Relaxed structures from a DFT study of these cases:
- tetrakis(ethylmethylamido)hafnium adsorbed on hydroxylated monoclinic ZrO2(-111), with 4.5 bridging OH per nm²
- the reaction Hf(NEtMe)4 → Hf(NEtMe)3* + NEtMe* (with further changes of bonds; Hf(NEtMe)4 = tetrakis(ethylmethylamido)hafnium) on hydroxylated monoclinic ZrO2(-111), with 4.5 bridging OH per nm²
- the reaction O-H* + Hf(NEtMe)4 → O-Hf(NEtMe)3* + HNEtMe (Hf(NEtMe)4 = tetrakis(ethylmethylamido)hafnium) on hydroxylated monoclinic ZrO2(-111), with 4.5 bridging OH per nm²

They can include metastable forms and reference structures, such as a clean host or a free molecule. Learned potentials proposed many of the starting structures, and made any amorphous part.

A slab (C9H35HfN3O78Zr36), relaxed in r2SCAN+rVV10 with the first 45 atoms held:
162
Lattice="11.9703 0 0 -4.9808 11.1149 0 0 0 32.5" pbc="T T F"
H 0.136 2.003 6.001
H 6.455 5.707 6.001
H 0.808 9.414 6
H 7.439 2.711 6.131
H 1.79 6.416 6.131
H -3.862 10.115 6.135
O -0.314 2.757 6.399
O 6.005 6.461 6.4
O 0.357 10.167 6.4
O 7.946 3.331 6.665
O 2.297 7.037 6.664
O -3.355 10.739 6.665
O 10.665 0.424 7.316
O 5.014 4.129 7.315
O -0.636 7.834 7.316
O 4.149 0.677 7.63
O 8.146 0.699 7.563
Zr 9.684 2.355 7.648
O -1.501 4.382 7.631
O 2.496 4.404 7.561
Zr 4.033 6.059 7.648
O -3.155 8.109 7.562
O 4.819 8.087 7.63
Zr -1.617 9.764 7.648
Zr 3.741 2.632 8.046
Zr -1.91 6.337 8.046
Zr 4.411 10.042 8.046
Zr 6.226 0.108 8.101
Zr 0.575 3.813 8.1
Zr 6.894 7.518 8.101
O 1.751 2.014 8.175
O 8.07 5.719 8.178
O 2.42 9.424 8.178
Zr 0.501 0.4 8.405
Zr 6.821 4.106 8.405
Zr 1.17 7.811 8.405
O 5.89 2.14 8.743
O 0.24 5.845 8.743
O 6.559 9.55 8.743
O -0.659 2.231 9.026
O 5.661 5.936 9.027
O 0.01 9.641 9.027
O 8.57 3.07 9.241
O 2.919 6.775 9.241
O -2.731 10.48 9.241
O 3.784 2.985 9.993
O -1.85 6.719 10
O 4.463 10.419 9.976
O 6.668 0.198 10.306
O 1.036 3.889 10.34
O 7.36 7.592 10.316
O 0.251 0.315 10.542
O 6.565 4.024 10.542
O 0.912 7.725 10.547
Zr 5.555 2.029 10.838
Zr 6.238 9.433 10.839
Zr -0.107 5.751 10.887
O -1.399 4.17 11.029
O 4.921 7.879 11.036
O 4.246 0.46 11.084
Zr -0.278 2.33 11.166
Zr 6.045 6.042 11.158
Zr 2.971 7.256 11.245
Zr 0.397 9.746 11.173
Zr 8.622 3.562 11.25
Zr -2.683 10.935 11.288
O 9.734 1.742 11.385
O 4.074 5.426 11.383
O -1.549 9.136 11.433
Zr 8.427 0.174 11.556
Zr 2.771 3.861 11.593
Zr -2.843 7.556 11.614
O 1.785 1.826 11.929
O 8.117 5.587 11.892
O 2.459 9.29 11.854
O 7.293 1.998 12.095
O 1.654 5.706 12.129
O -4 9.388 12.087
O 4.558 2.919 12.432
O 5.226 10.385 12.391
O -1.08 6.604 12.501
O -0.24 2.773 13.199
O 6.066 6.423 13.17
O 0.445 10.176 13.215
O 8.962 3.631 13.377
O 3.324 7.37 13.38
O -2.371 10.988 13.559
O 8.09 0.045 13.656
O 2.415 3.738 13.687
O -3.144 7.477 13.733
Zr 7.815 5.478 14.011
Zr 2.2 9.177 13.992
Zr 1.494 1.746 14.055
Zr 7.798 2.089 14.297
Zr 2.107 5.785 14.309
O 0.931 7.589 14.342
Zr 5.22 10.654 14.344
Zr 4.592 3.274 14.363
O 6.596 3.884 14.365
O 6.328 8.827 14.435
Zr -3.669 9.41 14.384
O 0.256 0.139 14.508
Zr -1.047 6.957 14.555
O 5.845 1.492 14.792
O 9.827 1.518 14.755
Zr -1.361 3.522 14.781
O 4.165 5.205 14.759
Zr 4.949 7.251 14.754
Zr -0.564 11.051 14.825
O 0.19 5.186 14.863
O -2.34 5.403 15.04
O 3.323 1.768 15.08
O -1.467 9.043 15.125
O 3.956 9.201 15.151
O 6.736 6.422 15.722
O 1.208 10.028 15.724
O 0.38 2.607 15.777
O 8.67 3.091 16.042
O 3.09 6.846 16.016
H 7.226 7.166 16.119
H 0.874 3.291 16.24
H 1.77 10.605 16.249
H 8.208 3.835 16.443
H 2.695 7.641 16.389
O -3.771 8.972 16.404
H 0.687 8.272 16.932
H 1.793 0.488 16.972
H 8.472 5.757 17.149
N -1.039 7.044 17.072
H 6.074 1.543 17.188
H 1.028 6.563 17.209
Hf -2.054 8.939 17.23
N -1.161 10.952 17.177
H -1.074 4.945 17.294
H 2.899 1.754 17.454
C 0.339 7.377 17.461
C 2.679 0.692 17.579
C -1.443 5.844 17.819
C 9.039 5.724 18.076
H 0.644 10.322 18.054
C 4.89 0.006 18.184
C 5.602 1.355 18.154
H 4.91 2.176 18.351
H 0.43 7.541 18.546
H 2.415 0.504 18.628
H 8.823 4.778 18.578
H 8.691 6.536 18.718
H -0.922 5.846 18.787
H 7.463 9.516 18.83
H 6.374 1.387 18.926
N -2.523 8.969 19.247
H -0.53 10.983 19.181
C -3.878 9.268 19.686
H -0.593 8.716 19.99
H 7.617 8.425 20.207
C -1.616 8.808 20.371
H -3.893 10.125 20.378
H -1.904 6.68 20.702
H -1.626 9.721 20.994
C -1.905 7.61 21.275
H -2.874 7.702 21.767
H -1.145 7.533 22.055

A slab (C9H35HfN3O78Zr36), relaxed in r2SCAN+rVV10 with the first 45 atoms held:
162
Lattice="11.9703 0 0 -4.9808 11.1149 0 0 0 32.5" pbc="T T F"
H 0.136 2.003 6.001
H 6.455 5.707 6.001
H 0.808 9.414 6
H 7.439 2.71 6.131
H 1.79 6.416 6.131
H -3.862 10.115 6.135
O -0.314 2.757 6.399
O 6.005 6.461 6.4
O 0.357 10.167 6.4
O 7.946 3.331 6.665
O 2.297 7.037 6.664
O -3.355 10.739 6.665
O 10.665 0.424 7.316
O 5.014 4.129 7.315
O -0.636 7.834 7.316
O 4.15 0.677 7.63
O 8.146 0.699 7.563
Zr 9.684 2.355 7.648
O -1.501 4.382 7.631
O 2.496 4.404 7.561
Zr 4.033 6.059 7.648
O -3.154 8.109 7.562
O 4.819 8.087 7.63
Zr -1.617 9.764 7.648
Zr 3.741 2.632 8.046
Zr -1.91 6.337 8.046
Zr 4.411 10.042 8.046
Zr 6.226 0.108 8.101
Zr 0.575 3.813 8.1
Zr 6.894 7.518 8.101
O 1.75 2.014 8.175
O 8.07 5.719 8.178
O 2.42 9.424 8.178
Zr 0.501 0.4 8.405
Zr 6.821 4.106 8.405
Zr 1.17 7.811 8.405
O 5.89 2.14 8.743
O 0.24 5.845 8.743
O 6.559 9.55 8.743
O -0.659 2.231 9.026
O 5.661 5.936 9.027
O 0.01 9.641 9.027
O 8.57 3.07 9.241
O 2.919 6.775 9.241
O -2.731 10.48 9.241
O 3.784 2.983 9.994
O -1.85 6.72 9.998
O 4.462 10.417 9.976
O 6.669 0.197 10.308
O 1.037 3.888 10.339
O 7.358 7.592 10.315
O 0.251 0.315 10.541
O 6.565 4.022 10.542
O 0.912 7.724 10.548
Zr 5.555 2.029 10.839
Zr 6.237 9.432 10.838
Zr -0.106 5.751 10.886
O -1.4 4.171 11.029
O 4.92 7.879 11.042
O 4.247 0.46 11.089
Zr -0.277 2.331 11.164
Zr 6.044 6.041 11.158
Zr 2.969 7.252 11.247
Zr 0.396 9.745 11.172
Zr 8.622 3.562 11.251
Zr -2.685 10.936 11.289
O 9.734 1.743 11.385
O 4.074 5.424 11.38
O -1.551 9.138 11.432
Zr 8.427 0.174 11.558
Zr 2.771 3.86 11.595
Zr -2.844 7.558 11.612
O 1.785 1.826 11.93
O 8.115 5.586 11.893
O 2.459 9.288 11.857
O 7.294 1.997 12.099
O 1.654 5.701 12.131
O -4.003 9.391 12.088
O 4.561 2.921 12.435
O 5.236 10.394 12.391
O -1.083 6.611 12.493
O -0.232 2.777 13.192
O 6.062 6.419 13.171
O 0.441 10.167 13.216
O 8.965 3.629 13.38
O 3.314 7.361 13.384
O -2.389 10.991 13.559
O 8.092 0.04 13.657
O 2.415 3.73 13.689
O -3.146 7.478 13.729
Zr 7.809 5.479 14.013
Zr 2.196 9.169 13.994
Zr 1.498 1.756 14.058
Zr 7.806 2.085 14.304
Zr 2.098 5.772 14.323
Zr 5.218 10.645 14.343
Zr 4.596 3.27 14.368
O 6.601 3.879 14.375
O 0.93 7.581 14.362
O 6.327 8.824 14.431
Zr -3.67 9.407 14.39
Zr -1.056 6.956 14.547
O 0.261 0.136 14.583
O 5.853 1.486 14.792
O 9.831 1.507 14.77
Zr -1.355 3.546 14.767
O 0.163 5.168 14.801
O 4.166 5.2 14.755
Zr 4.944 7.243 14.753
Zr -0.563 11.047 14.823
O -2.355 5.418 15.047
O 3.331 1.757 15.075
O -1.472 9.047 15.121
O 3.955 9.195 15.15
O 6.731 6.422 15.723
O 1.207 10.027 15.725
O 0.338 2.596 15.784
O 8.687 3.094 16.046
O 3.091 6.838 16.019
H 7.224 7.164 16.119
H 1.768 10.61 16.245
H 0.041 1.811 16.259
H 8.226 3.84 16.445
H 2.693 7.631 16.393
O -3.766 8.95 16.409
H 0.687 8.28 16.933
H 1.79 0.42 16.97
N -1.029 7.034 17.056
H 6.064 1.561 17.177
H 8.476 5.76 17.163
H 1.041 6.577 17.235
Hf -2.044 8.925 17.229
N -1.158 10.943 17.177
H -1.059 4.933 17.266
H 2.857 1.735 17.415
C 0.34 7.387 17.465
C 2.671 0.671 17.57
C -1.425 5.826 17.799
C 5.584 1.382 18.141
C 9.06 5.709 18.078
H 0.654 10.347 18.062
C 4.89 0.024 18.183
H 4.877 2.195 18.317
H 2.413 0.498 18.623
H 8.848 4.755 18.569
H 0.409 7.562 18.55
H 8.727 6.511 18.74
H -0.892 5.823 18.76
H 7.453 9.401 18.822
H 6.345 1.435 18.921
N -2.509 8.953 19.247
H -0.53 11.005 19.181
C -3.876 9.199 19.683
H -0.571 8.8 20
H 7.657 8.345 20.219
C -1.601 8.834 20.375
H -3.929 10.067 20.359
H -1.755 6.691 20.689
H -1.664 9.74 21.003
C -1.829 7.614 21.267
H -2.811 7.639 21.741
H -1.08 7.582 22.061

A slab (C12H44HfN4O78Zr36), relaxed in r2SCAN+rVV10 with the first 45 atoms held:
175
Lattice="11.9703 0 0 -4.9808 11.1149 0 0 0 32.5" pbc="T T F"
H 0.136 2.003 6.001
H 6.455 5.707 6.001
H 0.808 9.414 6
H 7.439 2.71 6.131
H 1.79 6.416 6.131
H -3.862 10.115 6.135
O -0.314 2.757 6.399
O 6.005 6.461 6.4
O 0.357 10.167 6.4
O 7.946 3.331 6.665
O 2.297 7.037 6.664
O -3.355 10.739 6.665
O 10.665 0.424 7.316
O 5.014 4.129 7.315
O -0.636 7.834 7.316
O 4.15 0.677 7.63
O 8.146 0.699 7.563
Zr 9.684 2.355 7.648
O -1.501 4.382 7.631
O 2.496 4.404 7.561
Zr 4.033 6.059 7.648
O -3.154 8.109 7.562
O 4.819 8.087 7.63
Zr -1.617 9.764 7.648
Zr 3.741 2.632 8.046
Zr -1.91 6.337 8.046
Zr 4.411 10.042 8.046
Zr 6.226 0.108 8.101
Zr 0.575 3.813 8.1
Zr 6.894 7.518 8.101
O 1.75 2.014 8.175
O 8.07 5.719 8.178
O 2.42 9.424 8.178
Zr 0.501 0.4 8.405
Zr 6.821 4.106 8.405
Zr 1.17 7.811 8.405
O 5.89 2.14 8.743
O 0.24 5.845 8.743
O 6.559 9.55 8.743
O -0.659 2.231 9.026
O 5.661 5.936 9.027
O 0.01 9.641 9.027
O 8.57 3.07 9.241
O 2.919 6.775 9.241
O -2.731 10.48 9.24
O 3.793 3.013 9.986
O -1.856 6.698 9.988
O 4.468 10.433 9.999
O 6.688 0.187 10.323
O 1.031 3.903 10.313
O 7.353 7.597 10.329
O 0.242 0.318 10.545
O 6.568 4.018 10.545
O 0.919 7.727 10.546
Zr -0.083 5.728 10.836
Zr 5.55 2.037 10.869
Zr 6.208 9.458 10.885
O 4.246 0.466 11.034
O 4.915 7.878 11.017
O -1.407 4.168 11.056
Zr -0.268 2.344 11.155
Zr 6.042 6.037 11.154
Zr 0.399 9.752 11.154
Zr -2.68 10.957 11.24
Zr 8.619 3.524 11.278
Zr 2.972 7.264 11.25
O 9.754 1.727 11.43
O 4.088 5.449 11.39
O -1.569 9.129 11.386
Zr 8.457 0.151 11.615
Zr 2.807 3.867 11.597
Zr -2.878 7.568 11.576
O 1.792 1.878 11.858
O 8.109 5.54 11.901
O 2.468 9.297 11.894
O 7.298 1.975 12.1
O 1.65 5.695 12.112
O -4.003 9.407 12.113
O -1.092 6.608 12.426
O 4.555 2.954 12.45
O 5.23 10.308 12.504
O -0.219 2.811 13.187
O 6.084 6.501 13.177
O 0.429 10.158 13.171
O 3.321 7.351 13.378
O -2.344 11.041 13.369
O 8.928 3.578 13.522
O 2.439 3.756 13.715
O -3.227 7.452 13.67
O 8.162 0.08 13.756
Zr 1.519 1.757 13.973
Zr 7.816 5.452 14.011
Zr 2.173 9.188 14.01
O 0.249 0.184 14.35
Zr 2.142 5.804 14.308
O 0.942 7.597 14.31
Zr -3.544 9.483 14.297
Zr 7.632 2.026 14.368
Zr -1.056 6.984 14.35
O 5.676 1.414 14.522
Zr 4.533 3.248 14.489
O 6.58 3.863 14.481
Zr 5.268 10.67 14.562
Zr -0.706 10.943 14.74
Zr -1.228 3.659 14.786
O 4.182 5.262 14.769
Zr 4.962 7.243 14.751
O -1.476 8.906 14.76
O 6.505 8.893 14.832
O 0.203 5.222 14.864
O -2.333 5.465 15.024
O 3.25 1.717 15.091
O 9.834 1.676 15.115
O 3.978 9.115 15.051
O 0.51 2.609 15.703
O 6.762 6.335 15.733
O 1.088 10.08 15.749
O -2.593 10.51 16.024
O 2.975 6.826 16.051
H 7.275 7.044 16.135
H 1.022 3.286 16.155
H 1.581 10.812 16.151
H 1.964 0.182 16.383
H 2.493 7.577 16.417
O 7.565 1.764 16.458
H 5.987 2.833 16.818
H 8.37 4.613 16.941
N 5.015 3.127 16.959
H 5.698 8.177 17.032
N 5.234 10.808 17.035
H 0.067 0.751 17.095
Hf 9.313 1.659 17.207
H 2.375 2.336 17.249
N 10.231 3.644 17.172
H 5.745 5.077 17.175
H -1.772 6.423 17.173
H 4.548 1.113 17.269
H 3.542 9.629 17.337
H 7.247 10.13 17.284
C 6.602 10.975 17.545
H 4.063 4.891 17.649
C 5.043 4.415 17.675
C 9.178 4.567 17.674
C 4.432 2.063 17.799
C 4.505 9.794 17.826
H 0.061 4.523 17.932
H -0.004 2.766 18.033
C -2.328 5.983 18
C 5.231 8.463 17.975
C -0.608 3.671 18.114
C 2.977 2.284 18.154
H 8.771 6.613 18.199
H 4.541 7.675 18.281
H 8.748 4.143 18.597
H 6.628 11.077 18.639
H 5.017 1.974 18.723
H 2.835 3.198 18.733
H 5.351 4.28 18.722
H 6.037 8.517 18.71
H 2.613 1.449 18.757
H 4.296 10.188 18.83
H -1.695 6.011 18.888
H 7.058 2.328 18.987
H -0.967 3.739 19.147
N 8.998 1.618 19.266
H 1.789 11.02 19.342
C 7.647 1.838 19.769
H 10.957 1.391 20.001
C 6.923 0.564 20.201
C 9.922 1.358 20.349
H 5.946 0.793 20.634
H 7.679 2.544 20.616
H 9.777 0.376 20.825
H 7.496 0.016 20.951
H 9.826 2.114 21.144

A slab (C12H44HfN4O78Zr36), relaxed in r2SCAN+rVV10 with the first 45 atoms held:
175
Lattice="11.9703 0 0 -4.9808 11.1149 0 0 0 32.5" pbc="T T F"
H 0.136 2.003 6.001
H 6.455 5.707 6.001
H 0.808 9.414 6
H 7.439 2.71 6.131
H 1.79 6.416 6.131
H -3.862 10.115 6.135
O -0.314 2.757 6.399
O 6.005 6.461 6.4
O 0.357 10.167 6.4
O 7.946 3.331 6.665
O 2.297 7.037 6.664
O -3.355 10.739 6.665
O 10.665 0.424 7.316
O 5.014 4.129 7.315
O -0.636 7.834 7.316
O 4.15 0.677 7.63
O 8.146 0.699 7.563
Zr 9.684 2.355 7.648
O -1.501 4.382 7.631
O 2.496 4.404 7.561
Zr 4.033 6.059 7.648
O -3.154 8.109 7.562
O 4.819 8.087 7.63
Zr -1.617 9.764 7.648
Zr 3.741 2.632 8.046
Zr -1.91 6.337 8.046
Zr 4.411 10.042 8.046
Zr 6.226 0.108 8.101
Zr 0.575 3.813 8.1
Zr 6.894 7.518 8.101
O 1.75 2.014 8.175
O 8.07 5.719 8.178
O 2.42 9.424 8.178
Zr 0.501 0.4 8.405
Zr 6.821 4.106 8.405
Zr 1.17 7.811 8.405
O 5.89 2.14 8.743
O 0.24 5.845 8.743
O 6.559 9.55 8.743
O -0.659 2.231 9.026
O 5.661 5.936 9.027
O 0.01 9.641 9.027
O 8.57 3.07 9.241
O 2.919 6.775 9.241
O -2.731 10.48 9.24
O 3.801 3.016 10.002
O -1.848 6.726 9.968
O 4.459 10.411 9.989
O 6.684 0.193 10.337
O 1.045 3.889 10.319
O 7.337 7.608 10.306
O 0.247 0.325 10.543
O 0.918 7.724 10.545
O 6.558 4.019 10.55
Zr -0.078 5.725 10.829
Zr 6.226 9.445 10.838
Zr 5.54 2.051 10.898
O 4.243 0.465 11.008
O -1.401 4.169 11.007
O 4.918 7.872 11.059
Zr -0.275 2.345 11.163
Zr 8.621 3.554 11.245
Zr 6.038 6.043 11.188
Zr 0.391 9.748 11.166
Zr 2.976 7.247 11.272
Zr -2.679 10.974 11.255
O 9.737 1.726 11.397
O 4.096 5.432 11.432
O -1.558 9.144 11.41
Zr -2.881 7.581 11.541
Zr 8.421 0.164 11.584
Zr 2.82 3.838 11.619
O 8.101 5.589 11.844
O 1.79 1.883 11.904
O 2.46 9.258 11.903
O 7.309 2.001 12.127
O 1.661 5.687 12.089
O -4.008 9.41 12.087
O -1.137 6.597 12.378
O 5.213 10.318 12.43
O 4.554 2.887 12.517
O -0.227 2.794 13.186
O 6.069 6.459 13.241
O 0.448 10.267 13.183
O 8.986 3.666 13.378
O -2.329 11.042 13.379
O 3.344 7.311 13.509
O -3.208 7.462 13.641
O 8.076 0.043 13.686
O 2.517 3.795 13.753
Zr 1.503 1.775 14.027
Zr 7.856 5.468 13.974
Zr 2.188 9.178 14.025
O 0.886 7.61 14.177
O 0.265 0.181 14.29
Zr 7.751 2.091 14.31
O 6.564 3.885 14.293
Zr 2.047 5.79 14.271
Zr -1.097 6.97 14.305
Zr -3.519 9.494 14.292
Zr 5.253 10.685 14.362
Zr 4.573 3.28 14.61
O 0.115 5.183 14.603
O 9.823 1.513 14.757
Zr -1.353 3.556 14.769
O -1.469 8.928 14.764
O 6.499 8.913 14.808
Zr -0.682 10.939 14.764
O 5.842 1.488 14.894
Zr 5.077 7.333 14.909
O 3.306 1.696 15.056
O -2.333 5.486 15.115
O 3.986 9.171 15.096
O 4.066 5.305 15.251
O 6.897 6.322 15.674
O 0.406 2.645 15.754
O 1.044 9.943 15.768
O 8.746 3.159 16.013
O -2.684 10.49 16.022
O 2.259 6.61 16.25
H 7.423 6.803 16.316
H 1.551 10.577 16.289
H 1.822 0.108 16.43
H 0.889 3.218 16.376
H 8.355 3.949 16.4
H 0.169 5.601 16.628
H 1.539 7.157 16.579
H 6.219 4.636 16.677
H 6.593 2.925 16.921
N 4.543 3.396 17.116
H 7.225 8.602 17.1
H 4.937 1.35 17.218
C 5.965 3.753 17.263
N 4.74 7.292 17.318
H 3.004 8.53 17.331
H 2.305 1.91 17.352
Hf 3.484 5.317 17.496
H 4.496 9.408 17.558
C 0.193 5.395 17.693
C 4.408 2.108 17.822
C 3.985 8.469 17.795
H -0.614 4.66 17.862
H 6.449 6.265 18.008
C 3.006 1.632 18.138
N 1.477 4.784 18.058
C 6.922 8.365 18.123
H 3 0.544 18.236
H -1.166 7.018 18.163
C 5.929 7.203 18.201
H 6.252 3.929 18.306
H 0.531 7.488 18.253
C -0.171 6.672 18.457
H 6.504 9.282 18.541
H 7.817 8.127 18.704
H 4.975 2.16 18.764
H 3.862 8.435 18.884
H 2.645 2.047 19.072
H 0.64 3.112 19.073
H 5.583 7.132 19.239
C 1.211 4.028 19.285
N 3.95 5.321 19.52
H -0.179 6.521 19.538
H 2.426 6.791 19.56
H 2.133 3.76 19.787
H 5.708 4.245 19.883
H 0.613 4.616 19.994
C 3.129 6.289 20.232
C 4.907 4.734 20.438
H 3.744 7.07 20.705
H 3.942 2.837 20.875
H 5.394 5.533 21.024
H 2.521 5.83 21.024
C 4.322 3.709 21.411
H 3.505 4.125 22.002
H 5.092 3.368 22.106
